Relaxed structures from a DFT study of Si on Ga's site at the As core of the 30° Shockley partial in GaAs (F-43m)

They can include metastable forms and reference structures, such as a clean host or a free molecule. Learned potentials proposed many of the starting structures, and made any amorphous part.

The defect in the dipole's cell (As288Ga287Si, charge +1), relaxed in r2SCAN:
576
Lattice="21.4436 -19.6645 0.9696 20.3312 19.6645 -0.8532 0 0 16.0337" pbc="T T T"
As 12.495 9.407 -0.36
Ga 28.724 10.207 -0.287
As 17.201 6.137 -0.183
As 24.151 6.118 -0.153
Ga 19.522 6.944 -0.151
Ga 26.457 6.926 -0.206
As 19.496 9.401 -0.164
As 26.426 9.381 -0.21
Ga 14.831 10.216 -0.233
Ga 21.814 10.211 -0.158
As 14.858 12.677 -0.206
Ga 24.139 13.455 -0.153
As 21.914 2.848 -0.072
Ga 17.268 3.685 -0.118
Ga 24.219 3.664 -0.098
As 21.817 12.677 -0.123
Ga 17.189 13.489 -0.132
As 24.196 15.951 -0.075
Ga 22.028 0.396 0.045
As 17.256 15.945 -0.046
Ga 19.583 16.784 -0.02
As 12.974 -0.452 0.14
Ga 15.223 0.418 0.052
Ga 26.862 -2.861 0.236
Ga 13 -2.913 0.285
As 29.296 -6.939 0.401
As 31.645 -3.586 0.395
Ga 10.741 -6.313 0.47
Ga 31.625 -6.068 0.495
As 10.768 -3.902 0.474
As 8.401 -7.017 0.597
Si 6.105 -2.908 0.727
Ga 34.001 -2.806 0.861
As 6.135 -0.491 0.854
Ga 3.88 0.417 0.964
As 41.22 -0.42 1.099
Ga 38.928 0.416 1.16
As 4.231 2.858 1.201
As 34.162 -0.364 1.28
Ga 6.583 3.684 1.269
As 6.637 6.139 1.369
Ga 34.487 3.748 1.506
As 34.524 6.191 1.536
Ga 8.983 6.928 1.557
Ga 11.33 10.254 1.617
As 11.432 2.814 1.684
As 32.188 2.996 1.675
As 13.692 6.134 1.721
Ga 29.907 6.992 1.673
As 29.891 9.435 1.696
As 9.596 -0.611 1.759
Ga 13.752 3.68 1.798
Ga 27.679 3.673 1.85
As 27.622 6.131 1.79
Ga 16.022 6.949 1.805
As 16.004 9.404 1.784
As 22.96 9.386 1.843
Ga 18.33 10.215 1.838
Ga 25.27 10.184 1.804
As 25.258 12.643 1.843
As 18.435 2.857 1.91
As 25.382 2.852 1.91
Ga 20.749 3.668 1.92
As 20.681 6.122 1.861
Ga 22.993 6.93 1.852
As 18.345 12.672 1.873
Ga 20.664 13.488 1.895
As 23.22 -0.423 2.047
As 30.043 -0.41 1.955
Ga 25.521 0.398 2.008
As 20.728 15.945 1.966
Ga 23.037 16.796 1.983
As 16.28 -0.414 2.113
Ga 11.784 0.408 2.077
Ga 18.58 0.408 2.068
As 18.727 -16.786 2.208
Ga 21.036 -15.953 2.175
As 21.043 -3.687 2.19
Ga 16.412 -2.866 2.216
Ga 23.357 -2.874 2.191
As 21.104 -13.5 2.251
Ga 16.496 -12.668 2.312
Ga 23.424 -12.686 2.261
As 16.501 -10.218 2.335
As 23.45 -10.23 2.289
Ga 18.81 -9.405 2.29
Ga 25.775 -9.417 2.332
As 18.789 -6.953 2.274
As 25.769 -6.96 2.306
Ga 21.102 -6.14 2.257
As 14.116 -3.703 2.307
As 28.053 -3.681 2.284
Ga 30.374 -2.822 2.321
Ga 14.16 -6.158 2.351
Ga 28.094 -6.137 2.378
Ga 9.57 -2.995 2.386
Ga 32.169 0.656 2.377
As 30.451 -10.261 2.484
Ga 11.877 -9.444 2.467
As 11.864 -6.999 2.498
As 32.796 -6.935 2.535
Ga 7.222 -6.223 2.597
As 7.229 -3.74 2.63
Ga 35.137 -6.149 2.757
As 35.194 -3.691 2.842
Ga 7.516 0.393 2.767
Ga 37.548 -2.887 2.937
As 2.825 -0.415 2.988
Ga 0.534 0.428 3.037
As 37.788 -0.434 3.147
Ga 35.504 0.369 3.244
As 7.795 2.816 3.257
As 35.614 2.858 3.461
Ga 10.175 3.586 3.611
As 10.164 6.07 3.595
Ga 33.377 6.989 3.561
As 12.496 9.406 3.649
Ga 31.082 3.847 3.69
As 31.048 6.263 3.681
Ga 12.495 6.932 3.7
Ga 28.73 10.23 3.713
As 14.93 2.856 3.846
As 28.841 2.859 3.842
As 17.191 6.126 3.826
Ga 26.465 6.942 3.8
As 19.49 9.392 3.844
As 26.431 9.396 3.799
Ga 14.829 10.222 3.776
As 14.85 12.684 3.805
As 21.918 2.851 3.933
Ga 17.258 3.672 3.894
Ga 24.221 3.666 3.908
As 24.159 6.122 3.854
Ga 19.514 6.936 3.858
Ga 21.806 10.204 3.852
As 21.813 12.663 3.887
Ga 17.182 13.49 3.881
Ga 24.123 13.477 3.866
As 24.174 15.938 3.942
Ga 22.063 0.4 4.042
Ga 28.913 0.377 3.98
As 17.243 15.946 3.97
Ga 19.571 16.78 3.992
As 19.767 -0.419 4.063
As 26.628 -0.425 4.057
Ga 15.063 0.412 4.087
As 22.181 -16.78 4.172
Ga 17.574 -15.961 4.231
Ga 24.513 -15.962 4.18
As 17.576 -3.69 4.217
As 24.531 -3.695 4.22
Ga 19.88 -2.87 4.185
As 12.734 -0.432 4.199
As 17.636 -13.503 4.299
As 24.585 -13.506 4.264
Ga 19.946 -12.681 4.264
Ga 26.915 -12.687 4.331
As 19.964 -10.226 4.292
As 26.952 -10.227 4.35
Ga 22.281 -9.412 4.289
As 15.326 -6.962 4.341
As 22.266 -6.958 4.27
Ga 17.631 -6.142 4.279
Ga 24.587 -6.148 4.294
Ga 12.931 -2.881 4.292
Ga 26.85 -2.869 4.253
As 13.048 -10.239 4.439
Ga 15.348 -9.411 4.351
As 29.3 -6.935 4.408
As 31.662 -3.584 4.399
Ga 29.286 -9.408 4.459
Ga 10.671 -6.141 4.484
Ga 31.631 -6.067 4.5
As 10.617 -3.659 4.493
As 8.377 -6.975 4.598
Ga 6.139 -2.881 4.733
As 6.411 -0.431 4.825
Ga 34.041 -2.844 4.853
Ga 4.085 0.432 4.948
Ga 32.254 0.651 4.862
As 41.151 -0.422 5.131
Ga 38.86 0.418 5.203
As 4.248 2.88 5.205
As 34.378 -0.43 5.275
Ga 6.597 3.678 5.261
As 6.649 6.138 5.364
Ga 34.508 3.755 5.485
As 34.532 6.196 5.545
As 32.226 2.978 5.639
Ga 8.989 6.933 5.559
Ga 11.331 10.258 5.625
As 11.388 2.79 5.716
As 13.679 6.116 5.735
Ga 29.899 7.01 5.708
As 29.883 9.452 5.711
Ga 13.729 3.654 5.816
Ga 27.67 3.68 5.828
As 27.616 6.137 5.799
Ga 16.012 6.937 5.814
As 15.999 9.396 5.79
Ga 18.325 10.207 5.845
Ga 25.266 10.19 5.815
As 30.243 -0.352 5.948
As 18.44 2.856 5.916
As 25.375 2.852 5.919
Ga 20.752 3.667 5.927
As 20.682 6.12 5.868
Ga 22.994 6.929 5.857
As 22.959 9.383 5.851
As 25.255 12.643 5.853
As 18.342 12.664 5.879
Ga 20.659 13.486 5.899
Ga 18.596 0.407 6.04
Ga 25.483 0.398 6.047
As 20.716 15.943 5.976
Ga 23.024 16.787 5.963
As 16.303 -0.42 6.06
As 23.193 -0.426 6.075
As 18.714 -16.784 6.221
Ga 21.028 -15.951 6.188
As 21.038 -3.689 6.205
Ga 16.405 -2.872 6.207
Ga 23.351 -2.876 6.204
As 21.1 -13.498 6.26
Ga 16.501 -12.664 6.319
Ga 23.42 -12.679 6.268
As 16.501 -10.214 6.349
As 23.451 -10.224 6.295
Ga 18.81 -9.403 6.302
Ga 25.778 -9.408 6.342
As 18.786 -6.952 6.288
As 25.777 -6.95 6.313
Ga 14.158 -6.159 6.345
Ga 21.099 -6.141 6.269
As 14.107 -3.706 6.28
As 28.078 -3.661 6.288
Ga 30.403 -2.785 6.319
Ga 11.63 0.391 6.272
Ga 11.873 -9.442 6.441
As 11.859 -6.998 6.436
Ga 28.106 -6.123 6.384
As 30.453 -10.258 6.49
As 32.793 -6.932 6.546
Ga 7.221 -6.212 6.636
Ga 9.519 -3.001 6.627
As 7.222 -3.771 6.708
Ga 35.133 -6.146 6.776
As 35.18 -3.687 6.877
As 2.868 -0.413 6.917
Ga 37.531 -2.875 6.956
Ga 0.577 0.428 6.993
Ga 7.356 0.444 6.957
As 37.705 -0.416 7.202
As 9.519 -0.61 7.255
Ga 35.409 0.446 7.334
As 7.76 2.86 7.289
As 35.598 2.903 7.48
Ga 10.153 3.611 7.632
As 10.157 6.087 7.606
Ga 33.368 6.998 7.568
Ga 31.083 3.733 7.675
As 31.065 6.189 7.678
Ga 12.492 6.938 7.708
As 12.497 9.41 7.657
Ga 28.718 10.226 7.731
As 28.813 2.884 7.839
As 17.197 6.133 7.833
Ga 26.456 6.931 7.811
As 26.425 9.385 7.807
Ga 14.832 10.217 7.784
As 14.857 12.677 7.811
Ga 29 0.439 7.912
As 21.913 2.848 7.945
As 14.95 2.855 7.852
Ga 17.265 3.683 7.899
Ga 24.218 3.665 7.919
As 24.151 6.118 7.864
Ga 19.518 6.939 7.865
As 19.488 9.393 7.853
Ga 21.803 10.203 7.859
As 21.803 12.659 7.895
Ga 17.187 13.489 7.885
Ga 24.109 13.475 7.867
As 24.137 15.931 7.943
As 26.701 -0.412 8.033
As 17.252 15.944 7.971
Ga 19.578 16.782 7.999
As 19.724 -0.418 8.081
Ga 15.218 0.417 8.069
Ga 22.027 0.395 8.061
As 22.19 -16.779 8.172
Ga 17.576 -15.956 8.247
Ga 24.516 -15.948 8.184
As 17.553 -3.685 8.227
As 24.542 -3.687 8.225
Ga 19.862 -2.869 8.194
As 12.971 -0.453 8.158
As 17.636 -13.499 8.31
As 24.587 -13.497 8.267
Ga 19.947 -12.68 8.274
Ga 26.922 -12.694 8.333
As 19.968 -10.225 8.3
Ga 22.285 -9.41 8.298
As 22.272 -6.956 8.278
Ga 17.616 -6.139 8.289
Ga 24.594 -6.142 8.301
Ga 12.984 -2.914 8.305
Ga 26.862 -2.86 8.253
As 13.023 -10.215 8.447
As 26.954 -10.231 8.356
Ga 15.334 -9.409 8.361
As 15.307 -6.956 8.352
As 29.297 -6.936 8.418
As 31.648 -3.585 8.411
Ga 29.286 -9.409 8.467
Ga 10.726 -6.303 8.488
Ga 31.626 -6.066 8.512
As 10.751 -3.893 8.494
As 8.388 -7.002 8.615
Ga 6.095 -2.894 8.742
Ga 34.004 -2.806 8.878
As 6.137 -0.421 8.877
Ga 3.9 0.452 8.984
As 41.223 -0.421 9.116
Ga 38.931 0.415 9.177
As 4.219 2.891 9.22
As 34.163 -0.364 9.296
Ga 6.58 3.694 9.284
As 6.639 6.148 9.386
Ga 34.487 3.749 9.522
As 34.524 6.192 9.552
Ga 8.984 6.935 9.574
Ga 11.331 10.257 9.635
As 11.431 2.815 9.699
As 32.188 2.997 9.69
As 13.692 6.134 9.738
Ga 29.904 7 9.691
As 29.885 9.445 9.715
As 9.587 -0.617 9.779
Ga 13.748 3.679 9.814
As 27.621 6.132 9.806
Ga 16.021 6.948 9.822
As 16.002 9.403 9.802
Ga 25.267 10.195 9.819
As 25.261 12.649 9.849
As 18.434 2.856 9.927
As 25.382 2.852 9.926
Ga 20.747 3.668 9.936
Ga 27.679 3.674 9.866
As 20.68 6.121 9.878
Ga 22.992 6.93 9.869
As 22.96 9.385 9.858
Ga 18.327 10.213 9.855
As 18.34 12.669 9.891
Ga 20.657 13.487 9.908
As 30.044 -0.41 9.971
Ga 25.521 0.399 10.025
As 20.709 15.944 9.994
Ga 23.018 16.781 9.968
As 16.279 -0.415 10.129
As 23.219 -0.423 10.064
Ga 11.771 0.404 10.089
Ga 18.578 0.407 10.085
As 18.727 -16.786 10.225
Ga 21.036 -15.953 10.192
As 21.042 -3.688 10.205
Ga 16.405 -2.867 10.234
Ga 23.356 -2.874 10.207
As 21.105 -13.5 10.267
Ga 16.496 -12.667 10.328
Ga 23.424 -12.681 10.277
As 23.45 -10.227 10.305
Ga 18.81 -9.405 10.307
Ga 25.776 -9.416 10.349
As 18.788 -6.953 10.289
As 25.769 -6.96 10.323
Ga 21.101 -6.141 10.273
As 14.107 -3.701 10.327
As 28.054 -3.68 10.301
Ga 30.376 -2.822 10.337
As 16.5 -10.217 10.351
Ga 14.153 -6.155 10.37
Ga 28.095 -6.136 10.394
Ga 9.552 -3.002 10.426
Ga 32.169 0.656 10.392
As 30.452 -10.256 10.501
Ga 11.872 -9.438 10.486
As 11.856 -6.993 10.515
As 32.797 -6.932 10.553
Ga 7.227 -6.199 10.633
As 7.248 -3.753 10.702
Ga 35.138 -6.148 10.774
Ga 7.503 0.425 10.752
As 35.196 -3.69 10.862
Ga 37.552 -2.887 10.957
As 2.829 -0.421 10.99
Ga 0.543 0.427 11.052
As 37.79 -0.434 11.164
Ga 35.506 0.368 11.261
As 7.798 2.832 11.276
As 35.615 2.858 11.476
Ga 10.173 3.594 11.623
As 10.166 6.076 11.611
Ga 33.377 6.989 11.577
Ga 31.082 3.846 11.705
As 31.049 6.262 11.695
Ga 12.497 6.935 11.716
As 12.497 9.409 11.667
Ga 28.73 10.229 11.743
As 17.191 6.126 11.843
Ga 26.465 6.941 11.816
As 26.431 9.395 11.812
Ga 14.83 10.223 11.794
As 14.851 12.685 11.824
As 14.929 2.856 11.862
As 28.841 2.858 11.858
Ga 17.257 3.672 11.911
Ga 24.221 3.666 11.925
As 24.159 6.121 11.87
Ga 19.514 6.936 11.875
As 19.49 9.392 11.86
Ga 21.806 10.204 11.865
As 21.814 12.664 11.899
Ga 17.182 13.491 11.899
Ga 24.123 13.478 11.864
As 24.177 15.94 11.938
Ga 28.913 0.377 11.996
As 21.918 2.851 11.95
As 17.245 15.946 11.996
Ga 19.573 16.779 12.018
As 19.768 -0.419 12.079
As 26.628 -0.425 12.073
Ga 15.064 0.413 12.102
Ga 22.063 0.399 12.059
As 22.18 -16.779 12.189
Ga 17.575 -15.961 12.247
Ga 24.506 -15.946 12.197
As 17.577 -3.69 12.232
As 24.531 -3.695 12.236
Ga 19.88 -2.871 12.2
As 12.736 -0.433 12.21
As 17.637 -13.503 12.315
As 24.583 -13.495 12.285
Ga 19.947 -12.682 12.28
As 19.964 -10.226 12.308
Ga 22.282 -9.412 12.307
As 22.266 -6.958 12.287
Ga 17.632 -6.142 12.295
Ga 24.587 -6.148 12.311
Ga 12.934 -2.88 12.323
Ga 26.85 -2.869 12.269
Ga 26.917 -12.686 12.35
As 26.953 -10.226 12.369
Ga 15.349 -9.412 12.367
As 15.327 -6.963 12.356
As 29.301 -6.934 12.426
As 31.662 -3.584 12.416
As 13.048 -10.239 12.454
Ga 29.287 -9.406 12.477
Ga 10.67 -6.139 12.509
Ga 31.631 -6.066 12.518
As 10.619 -3.658 12.526
As 8.376 -6.975 12.631
Ga 6.143 -2.88 12.743
As 6.411 -0.43 12.822
Ga 34.042 -2.844 12.871
Ga 4.085 0.43 12.945
Ga 32.255 0.65 12.878
As 41.15 -0.421 13.145
Ga 38.86 0.418 13.22
As 4.245 2.878 13.214
As 34.379 -0.43 13.291
Ga 6.595 3.672 13.278
As 6.65 6.132 13.384
Ga 34.509 3.753 13.501
As 34.533 6.194 13.56
Ga 8.988 6.93 13.575
Ga 11.33 10.257 13.642
As 11.388 2.793 13.73
As 32.227 2.976 13.654
Ga 29.902 7.001 13.726
As 29.89 9.441 13.73
Ga 13.73 3.656 13.833
Ga 27.67 3.677 13.844
As 13.68 6.118 13.751
As 27.617 6.135 13.814
Ga 16.014 6.939 13.831
As 16.001 9.398 13.808
Ga 25.268 10.178 13.829
As 18.441 2.857 13.932
As 25.375 2.851 13.936
Ga 20.752 3.668 13.943
As 20.682 6.121 13.885
Ga 22.994 6.928 13.874
As 22.958 9.383 13.866
Ga 18.329 10.209 13.862
As 25.251 12.635 13.856
As 18.348 12.667 13.897
Ga 20.666 13.487 13.911
Ga 23.049 16.799 13.95
As 30.243 -0.353 13.965
As 20.739 15.944 14.003
As 16.305 -0.42 14.076
As 23.193 -0.426 14.091
Ga 18.598 0.408 14.057
Ga 25.484 0.397 14.064
As 18.713 -16.785 14.238
Ga 21.027 -15.952 14.203
As 21.04 -3.689 14.221
Ga 16.415 -2.871 14.225
Ga 23.352 -2.876 14.22
As 21.099 -13.498 14.278
Ga 16.502 -12.665 14.335
Ga 23.42 -12.68 14.29
As 23.451 -10.224 14.316
Ga 18.811 -9.404 14.318
As 18.787 -6.952 14.304
As 25.777 -6.951 14.331
Ga 21.1 -6.141 14.286
As 14.12 -3.709 14.299
As 28.077 -3.662 14.305
Ga 30.403 -2.785 14.335
Ga 11.646 0.398 14.281
As 16.503 -10.216 14.364
Ga 25.778 -9.409 14.36
Ga 14.165 -6.162 14.362
Ga 28.106 -6.123 14.401
As 30.453 -10.26 14.507
Ga 11.878 -9.448 14.458
As 11.867 -7.004 14.452
As 32.792 -6.932 14.564
Ga 7.214 -6.234 14.673
Ga 9.532 -2.989 14.662
Ga 35.132 -6.146 14.794
As 7.197 -3.754 14.783
As 35.178 -3.687 14.896
As 2.863 -0.408 14.919
Ga 7.358 0.413 14.945
Ga 37.528 -2.875 14.975
Ga 0.567 0.429 15.008
As 37.704 -0.416 15.219
As 9.53 -0.603 15.272
As 7.749 2.832 15.31
Ga 35.407 0.446 15.351
As 35.598 2.903 15.498
As 10.153 6.077 15.622
Ga 33.37 6.993 15.584
Ga 10.149 3.598 15.65
Ga 31.084 3.727 15.692
As 31.068 6.181 15.695
Ga 12.49 6.933 15.725
Ga 29 0.437 15.929
As 14.953 2.856 15.869
As 28.813 2.882 15.856
As 26.701 -0.413 16.05
As 19.725 -0.417 16.098
As 22.19 -16.781 16.189
Ga 24.521 -15.963 16.2
As 17.56 -3.685 16.244
As 24.542 -3.687 16.242
Ga 19.867 -2.868 16.211
Ga 17.575 -15.956 16.264
As 17.636 -13.499 16.327
As 24.588 -13.508 16.288
Ga 19.946 -12.68 16.291
As 19.968 -10.225 16.318
Ga 22.284 -9.41 16.316
As 22.272 -6.956 16.295
Ga 17.621 -6.139 16.306
Ga 24.593 -6.142 16.318
Ga 26.921 -12.699 16.35
As 26.953 -10.235 16.374
Ga 15.338 -9.412 16.377
As 15.313 -6.959 16.369
As 13.028 -10.221 16.464
Ga 29.285 -9.412 16.484
